Relaxed structures from a DFT study of the asymmetric 46.4° grain boundary (12 -11 5)/(16 -3 -5) (Σ29) in fluorite CoSi2

They can include metastable forms and reference structures, such as a clean host or a free molecule. Learned potentials proposed many of the starting structures, and made any amorphous part.

A form of the boundary (199 Co and 398 Si atoms), relaxed in r2SCAN:
597
Lattice="15.4973 0 -0.0073 3.6464 15.5241 -0.0025 -0.4939 2.9366 31.2968" pbc="T T T"
Si 0.914 3.903 0.033
Co 9.572 7.762 0
Co 12.778 9.764 0.126
Si 5.911 13.631 0.108
Si 4.078 5.88 0.168
Si 5.489 0.064 0.347
Si 7.284 7.835 0.293
Si 8.666 2.053 0.431
Co 15.954 11.705 0.351
Co 3.633 13.693 0.429
Si 10.493 9.826 0.476
Co 3.206 0.157 0.583
Si 13.671 11.828 0.633
Si 11.868 4.048 0.684
Co 6.393 2.122 0.792
Si 15.064 6.03 0.796
Si 16.859 13.778 0.803
Si 0.928 0.223 0.918
Co 9.577 4.113 0.915
Si 2.735 8.002 0.91
Si 4.105 2.228 1.054
Co 12.786 6.106 1.125
Si 5.908 9.977 1.054
Si 7.298 4.185 1.246
Co 15.976 8.091 1.307
Si 9.126 11.97 1.253
Si 10.494 6.17 1.38
Co 3.635 10.053 1.407
Si 12.305 13.961 1.388
Si 13.69 8.176 1.516
Co 6.83 12.04 1.476
Si 11.863 0.4 1.593
Co 9.573 0.476 1.838
Si 15.075 2.388 1.753
Si 2.728 4.403 1.844
Si 16.855 10.161 1.789
Si 4.547 12.124 1.831
Co 10.05 14.005 1.799
Si 5.905 6.325 2.043
Si 7.758 14.097 1.964
Co 12.791 2.458 2.078
Si 7.294 0.564 2.224
Si 9.124 8.315 2.175
Si 10.498 2.528 2.302
Co 15.955 4.477 2.252
Si 12.314 10.359 2.297
Co 3.609 6.471 2.393
Co 6.807 8.398 2.47
Si 15.501 12.299 2.53
Si 13.672 4.536 2.556
Si 18.694 14.263 2.611
Co 10.05 10.399 2.677
Si 2.775 0.732 2.755
Si 16.825 6.541 2.775
Si 7.766 10.452 2.85
Co 13.192 12.427 2.832
Si 4.527 8.522 2.867
Si 5.934 2.68 2.96
Co 16.427 14.349 3.016
Co 0.521 0.766 3.119
Si 9.131 4.644 3.088
Co 3.641 2.817 3.228
Si 12.351 6.689 3.286
Si 10.931 12.451 3.251
Si 14.135 14.469 3.31
Si 13.729 0.879 3.441
Co 6.856 4.724 3.451
Si 15.519 8.658 3.503
Si 1.367 2.868 3.599
Co 10.07 6.697 3.569
Si 3.177 10.643 3.573
Si 6.405 12.62 3.611
Si 4.572 4.86 3.728
Co 13.246 8.793 3.662
Si 7.781 6.795 3.81
Si 9.1 1.021 3.992
Si 10.936 8.763 3.996
Co 16.426 10.746 4.036
Co 4.119 12.712 4.03
Si 9.653 14.569 3.982
Co 7.341 14.657 4.149
Si 12.358 3.005 4.237
Si 14.149 10.882 4.191
Si 15.475 5.012 4.442
Si 17.333 12.807 4.449
Co 6.861 1.106 4.472
Co 10.039 3.029 4.478
Si 5.064 14.7 4.521
Si 4.59 1.251 4.582
Si 3.12 7.041 4.554
Si 6.439 8.99 4.601
Co 13.178 5.106 4.792
Si 7.72 3.164 4.873
Si 9.674 10.865 4.893
Si 10.863 5.085 4.996
Co 7.368 11.052 5
Si 12.727 13.054 4.995
Co 16.329 7.104 5.099
Si 14.022 7.256 5.227
Co 4.023 9.16 5.189
Si 16.018 14.93 5.156
Si 0.142 1.235 5.268
Si 5.082 11.124 5.258
Si 3.182 3.371 5.381
Si 17.195 9.173 5.474
Si 8.251 13.069 5.455
Co 13.684 15.113 5.516
Si 6.463 5.292 5.61
Co 13.423 1.421 5.674
Si 9.563 7.142 5.736
Si 12.729 9.486 5.684
Co 10.455 12.981 5.68
Co 0.88 3.32 5.827
Si 11.023 1.593 5.922
Co 4.143 5.459 5.899
Co 7.368 7.366 5.973
Si 11.395 15.097 5.962
Si 14.168 3.543 6.073
Si 5.111 7.463 6.096
Si 1.842 5.365 6.164
Co 10.596 9.124 6.25
Si 16.014 11.346 6.234
Si 3.705 13.077 6.209
Si 6.943 15.315 6.183
Co 13.678 11.537 6.401
Si 8.296 9.451 6.473
Si 9.439 3.45 6.555
Si 6.468 1.705 6.674
Co 4.147 1.803 6.743
Si 12.532 5.808 6.776
Si 11.397 11.252 6.841
Co 16.952 13.405 6.766
Si 14.609 13.579 6.838
Co 4.827 15.039 6.92
Si 6.732 11.707 6.996
Si 18.097 15.343 7.033
Si 1.836 1.773 7.061
Si 4.968 3.811 7.095
Co 7.289 3.786 7.316
Co 10.314 5.348 7.28
Co 12.919 7.975 7.278
Si 3.372 9.133 7.337
Si 16.287 7.473 7.422
Si 14.424 9.756 7.383
Co 4.471 11.143 7.506
Si 13.159 15.925 7.627
Si 12.63 1.443 7.721
Si 8.014 5.983 7.809
Co 14.839 2.132 7.926
Si 10.824 7.393 7.908
Si 6.667 8.11 7.909
Si 8.651 15.584 7.947
Co 16.621 9.715 7.984
Si 10.165 13.495 7.973
Co 10.788 2.635 8.217
Si 4.477 6.603 8.169
Si 17.728 11.748 8.247
Si 6.53 14.234 8.278
Co 10.902 15.701 8.325
Si 14.228 6.278 8.428
Co 7.274 10.156 8.434
Si 16.055 14.694 8.38
Si 2.182 5.574 8.484
Si 13.374 12.392 8.483
Co 10.909 9.452 8.599
Si 4.312 13.228 8.604
Co 3.047 0.992 8.805
Si 15.365 4.146 8.914
Si 11.685 4.705 8.926
Si 9.096 3.94 8.99
Si 6.013 4.588 9.038
Co 2.695 7.758 9
Co 14.685 8.389 9.033
Si 7.766 12.285 9.087
Si 3.666 3.16 9.234
Co 14.019 14.529 9.231
Si 11.302 11.397 9.342
Si 7.222 2.319 9.359
Si 13.171 2.81 9.549
Si 5.557 11.059 9.532
Co 17.769 13.804 9.472
Co 9.839 6.008 9.62
Co 6.341 6.693 9.55
Si 14.979 10.551 9.648
Si 1.197 1.985 9.687
Si 3.354 9.827 9.71
Si 9.099 10.179 9.75
Co 11.757 13.605 9.769
Si 12.735 9.253 9.932
Si 10.903 1.252 9.976
Si 18.199 16.116 10.093
Si 4.916 1.119 10.167
Co 1.801 4.191 10.168
Co 13.546 4.93 10.161
Co 9.593 12.458 10.237
Co 5.943 13.186 10.155
Si 16.488 8.512 10.325
Si 6.815 8.871 10.27
Si 12.28 15.8 10.265
Si 10.422 8.103 10.417
Co 17.004 10.838 10.464
Si 4.497 7.626 10.605
Co 13.214 11.56 10.561
Co 5.487 3.205 10.676
Si 6.298 15.377 10.693
Co 9.121 2.461 10.758
Si 14.067 7.108 10.811
Si 15.938 14.807 10.758
Si 9.958 14.558 10.949
Si 2.248 6.356 10.965
Si 8.16 6.794 10.963
Si 4.035 14.08 11.054
Si 11.708 5.942 11.155
Co 12.745 1.451 11.289
Co 4.968 9.766 11.267
Si 13.7 13.649 11.33
Si 5.904 5.404 11.425
Si 15.481 5.031 11.476
Si 17.336 12.819 11.524
Si 7.767 13.236 11.487
Si 9.506 4.646 11.56
Co 8.642 8.95 11.605
Co 4.429 16.28 11.591
Si 3.606 4.144 11.735
Co 12.253 8.059 11.808
Si 11.372 12.365 11.767
Si 13.166 3.655 12.015
Si 15.092 11.527 11.964
Si 5.438 11.92 11.968
Co 8.192 15.422 11.994
Si 7.313 3.305 12.078
Co 15.959 7.223 12.115
Si 1.337 2.925 12.184
Si 9.104 11.127 12.165
Co 11.832 14.592 12.201
Si 3.135 10.699 12.271
Si 10.895 2.445 12.358
Co 4.045 6.309 12.389
Si 12.751 10.227 12.434
Si 4.987 2.063 12.626
Co 15.522 13.664 12.637
Si 16.425 9.402 12.694
Si 6.802 9.801 12.697
Si 8.653 1.231 12.825
Si 14.523 1.603 12.774
Co 7.732 5.464 12.772
Co 3.599 12.851 12.94
Co 11.333 4.617 12.993
Si 10.478 8.963 12.955
Si 4.511 8.479 13.101
Si 6.302 16.296 13.061
Si 14.105 8.081 13.217
Co 15.022 3.779 13.338
Co 7.287 11.968 13.298
Si 15.93 15.853 13.261
Si 8.152 7.644 13.432
Si 10.022 15.438 13.409
Si 2.266 7.235 13.533
Si 4.069 15.028 13.542
Co 3.139 2.933 13.644
Co 10.942 11.134 13.556
Si 11.809 6.79 13.686
Si 13.652 14.594 13.693
Co 14.622 10.259 13.784
Si 5.877 6.357 13.853
Si 7.724 14.165 13.887
Co 6.841 2.081 13.97
Si 15.472 5.951 13.979
Co 2.689 9.43 14.124
Si 17.309 13.734 14.068
Si 9.55 5.523 14.161
Si 11.386 13.329 14.164
Si 3.615 5.085 14.304
Co 14.084 16.764 14.284
Si 13.173 4.659 14.443
Si 5.439 12.878 14.356
Co 6.308 8.521 14.52
Si 15.029 12.431 14.505
Si 7.258 4.235 14.638
Si 9.127 12.022 14.661
Co 17.744 15.896 14.663
Si 1.338 3.823 14.755
Co 10.001 7.696 14.795
Si 3.167 11.58 14.818
Si 10.909 3.396 14.924
Si 12.792 11.169 14.913
Co 5.899 15.047 14.951
Si 4.979 2.94 15.085
Co 13.65 6.832 15.072
Si 6.786 10.699 15.147
Si 14.56 2.545 15.242
Si 16.386 10.29 15.286
Co 9.557 14.191 15.264
Si 8.629 2.097 15.419
Co 1.796 5.997 15.388
Si 10.463 9.869 15.42
Si 2.729 1.688 15.566
Si 4.495 9.444 15.604
Co 13.208 13.351 15.557
Co 5.427 5.108 15.739
Si 14.14 9.015 15.692
Si 15.906 16.771 15.73
Si 8.172 8.59 15.877
Co 16.839 12.462 15.909
Si 10.006 16.363 15.878
Co 9.078 4.268 16.033
Si 2.249 8.169 16.011
Si 11.849 7.76 16.15
Si 4.075 15.914 16.054
Co 4.985 11.627 16.225
Si 13.656 15.519 16.212
Co 12.736 3.413 16.346
Si 5.843 7.29 16.384
Si 7.726 15.064 16.372
Si 15.468 6.879 16.478
Co 8.634 10.763 16.502
Si 17.297 14.637 16.541
Co 0.891 2.563 16.633
Si 9.508 6.437 16.635
Si 11.377 14.224 16.659
Si 3.606 6.028 16.792
Co 12.327 9.938 16.777
Si 13.196 5.582 16.94
Si 5.462 13.8 16.853
Co 4.551 1.695 17.013
Si 15.02 13.374 16.993
Si 7.249 5.13 17.133
Si 9.085 12.936 17.135
Si 1.326 4.725 17.229
Co 15.946 9.03 17.172
Si 3.163 12.509 17.318
Co 11.794 16.378 17.326
Si 10.911 4.294 17.409
Si 12.758 12.103 17.444
Co 4.013 8.2 17.512
Si 4.983 3.865 17.604
Si 6.826 11.669 17.611
Co 7.693 7.326 17.74
Co 15.496 15.526 17.653
Si 14.566 3.432 17.755
Si 16.369 11.224 17.764
Si 8.613 3.021 17.888
Si 10.483 10.815 17.864
Si 2.705 2.606 18.036
Co 11.348 6.492 17.998
Co 3.613 14.68 17.958
Si 4.53 10.378 18.079
Si 12.333 2.163 18.235
Si 14.124 9.98 18.195
Si 8.157 9.497 18.342
Co 7.302 13.842 18.303
Co 15.036 5.608 18.357
Co 10.903 12.995 18.525
Si 4.112 16.856 18.522
Si 9.982 17.228 18.472
Si 11.833 8.658 18.6
Si 2.21 9.057 18.603
Co 3.113 4.795 18.659
Si 13.648 16.396 18.67
Si 5.884 8.232 18.863
Co 14.59 12.15 18.907
Si 7.74 16.014 18.939
Si 15.5 7.76 19.026
Co 6.803 3.867 19.096
Si 9.531 7.333 19.132
Si 17.298 15.534 19.113
Co 2.676 11.236 19.182
Si 11.322 15.154 19.218
Co 10.443 3.037 19.302
Si 13.197 6.539 19.329
Si 3.543 6.932 19.333
Si 5.469 14.804 19.282
Si 7.263 6.095 19.529
Co 6.382 10.4 19.488
Si 15.029 14.315 19.562
Co 14.206 2.18 19.705
Co 9.993 9.509 19.692
Si 9.129 13.813 19.736
Si 10.868 5.224 19.81
Si 1.299 5.64 19.773
Si 3.154 13.428 19.821
Si 12.731 13.055 19.871
Si 4.935 4.81 19.966
Co 13.667 8.693 20.029
Co 5.89 17.008 20.008
Si 6.927 12.517 20.142
Si 14.6 4.379 20.243
Si 8.677 3.901 20.348
Si 10.475 11.665 20.334
Si 16.387 12.103 20.332
Si 2.697 3.652 20.539
Si 4.568 11.351 20.486
Co 9.514 15.998 20.539
Si 12.337 3.083 20.603
Co 13.148 15.254 20.621
Co 5.421 6.899 20.736
Si 14.138 10.833 20.692
Co 1.631 7.621 20.833
Si 8.213 10.356 20.88
Si 6.355 2.659 21.032
Si 11.82 9.588 21.026
Si 2.147 9.947 20.972
Co 12.692 5.273 21.142
Co 9.042 6.001 21.059
Co 5.089 13.529 21.135
Co 16.834 14.268 21.128
Si 13.719 17.34 21.13
Si 0.436 2.343 21.203
Si 7.732 17.207 21.321
Si 5.9 9.206 21.365
Co 6.878 4.854 21.528
Si 9.536 8.28 21.547
Si 3.656 7.908 21.648
Si 15.281 8.632 21.587
Si 17.438 16.474 21.61
Co 12.294 11.766 21.747
Co 8.796 12.451 21.677
Si 5.464 15.649 21.748
Co 0.866 4.655 21.824
Si 13.078 7.401 21.765
Si 11.413 16.14 21.938
Si 7.333 7.062 21.955
Co 4.616 3.93 22.066
Si 14.969 15.3 22.063
Si 10.869 6.174 22.21
Co 3.95 10.071 22.264
Co 15.94 10.701 22.296
Si 12.622 13.871 22.259
Si 9.539 14.519 22.307
Si 6.95 13.755 22.37
Si 3.27 14.314 22.383
Co 15.588 17.468 22.492
Si 14.323 5.231 22.693
Co 7.726 9.007 22.698
Si 5.261 6.067 22.814
Si 16.453 12.886 22.812
Si 2.58 3.766 22.916
Co 11.361 8.303 22.862
Si 4.407 12.181 22.869
Co 7.733 2.758 22.971
Si 12.105 4.225 23.019
Si 0.907 6.711 23.05
Si 14.158 11.856 23.128
Co 7.847 15.824 23.079
Si 8.47 4.964 23.324
Co 2.014 8.744 23.313
Si 9.984 2.875 23.35
Si 11.968 10.35 23.388
Si 7.811 11.066 23.389
Co 3.796 16.328 23.37
Si 10.621 12.476 23.488
Si 6.005 17.016 23.575
Si 5.476 2.534 23.67
Co 14.164 7.316 23.79
Si 4.211 8.703 23.914
Si 2.348 10.986 23.875
Si 15.263 9.327 23.96
Co 5.716 10.484 24.018
Co 8.321 13.111 24.017
Co 11.346 14.673 23.98
Si 13.667 14.648 24.201
Si 16.799 16.686 24.236
Si 0.538 3.116 24.263
Si 11.903 6.752 24.301
Co 13.808 3.42 24.376
Si 4.026 4.881 24.459
Co 1.683 5.054 24.53
Si 7.238 7.207 24.455
Si 6.103 12.652 24.521
Co 14.488 16.657 24.554
Si 12.167 16.754 24.623
Si 9.196 15.01 24.742
Si 10.339 9.009 24.824
Co 4.957 6.923 24.896
Co 8.039 9.335 25.047
Si 11.692 3.144 25.114
Si 14.93 5.382 25.088
Si 2.621 7.114 25.063
Si 16.793 13.094 25.132
Si 13.524 10.996 25.201
Si 4.467 14.917 25.224
Si 7.24 3.362 25.335
Co 11.267 11.093 25.324
Co 14.492 13 25.397
Si 7.612 16.866 25.375
Co 17.755 15.139 25.47
Co 8.18 5.479 25.617
Si 5.906 8.973 25.613
Si 9.072 11.317 25.561
Co 5.212 17.038 25.623
Si 12.172 13.167 25.687
Co 4.951 3.346 25.781
Si 10.384 5.39 25.842
Si 1.44 9.286 25.822
Si 15.453 15.088 25.915
Si 13.553 7.335 26.039
Si 18.493 17.224 26.029
Si 2.617 3.529 26.141
Co 14.612 9.299 26.108
Si 4.613 11.203 26.07
Co 2.306 11.356 26.198
Si 5.908 5.405 26.302
Co 11.267 7.407 26.296
Si 7.772 13.374 26.301
Si 8.961 7.594 26.404
Si 10.915 15.295 26.424
Co 5.457 13.353 26.505
Si 12.196 9.469 26.696
Si 15.515 11.418 26.743
Si 14.045 17.209 26.715
Si 13.571 3.759 26.775
Si 1.302 5.653 26.848
Co 8.596 15.43 26.818
Co 11.774 17.354 26.825
Si 3.16 13.447 26.855
Co 11.294 3.802 27.147
Si 4.486 7.577 27.106
Si 6.277 15.455 27.059
Si 8.982 3.89 27.315
Co 14.516 5.747 27.267
Co 2.209 7.713 27.261
Si 7.699 9.696 27.301
Si 9.535 17.438 27.305
Si 10.854 11.664 27.487
Co 5.389 9.666 27.634
Si 14.063 13.599 27.569
Si 12.23 5.839 27.686
Si 15.458 7.816 27.724
Co 8.565 11.763 27.727
Si 17.268 15.591 27.697
Si 3.116 9.802 27.793
Co 11.779 13.735 27.845
Si 4.906 17.581 27.856
Si 4.5 3.99 27.987
Si 7.704 6.008 28.046
Si 6.284 11.77 28.01
Co 14.994 15.642 28.069
Si 9.504 13.815 28.209
Co 18.114 17.694 28.178
Co 2.208 4.11 28.28
Si 12.701 15.779 28.336
Si 10.869 8.007 28.447
Si 14.108 9.938 28.43
Co 5.443 6.032 28.464
Si 1.81 11.918 28.522
Si 15.86 17.727 28.542
Co 8.585 8.06 28.62
Si -0.059 4.196 28.686
Si 4.963 13.923 28.741
Si 3.134 6.161 28.766
Co 11.828 10.061 28.827
Co 15.026 11.988 28.903
Si 6.321 8.101 29
Co 2.68 13.983 29.045
Si 8.137 15.931 28.994
Si 9.511 10.145 29.121
Si 11.341 17.895 29.072
Co 5.844 16.001 29.218
Si 10.877 4.362 29.333
Si 12.73 12.134 29.253
Co 8.585 4.454 29.498
Si 14.088 6.336 29.465
Si 1.78 8.298 29.508
Si 15.907 14.056 29.453
Si 3.56 16.071 29.544
Co 9.062 17.983 29.458
Si 6.772 18.059 29.704
Co 11.805 6.419 29.82
Si 4.945 10.283 29.781
Si 6.33 4.498 29.909
Co 15 8.406 29.889
Si 8.141 12.289 29.917
Si 9.509 6.49 30.044
Co 2.659 10.368 29.99
Si 11.337 14.274 30.05
Si 12.727 8.482 30.242
Co 5.849 12.353 30.172
Si 14.53 16.231 30.242
Si 15.9 10.457 30.386
Co 9.058 14.346 30.382
Si 17.707 18.236 30.378
Si 1.776 4.682 30.493
Si 3.571 12.429 30.501
Co 12.242 16.337 30.505
Si 6.767 14.411 30.613
Si 4.964 6.631 30.664
Co 15.429 18.303 30.714
Si 8.142 8.633 30.821
Co 15.002 4.766 30.867
Co 2.681 6.754 30.946
Si 9.969 16.406 30.866
Si 11.351 10.624 31.004
Si 13.146 18.396 30.95
Si 14.557 12.579 31.128
Si 12.724 4.828 31.188
Co 5.857 8.696 31.171
Si 17.721 14.556 31.264
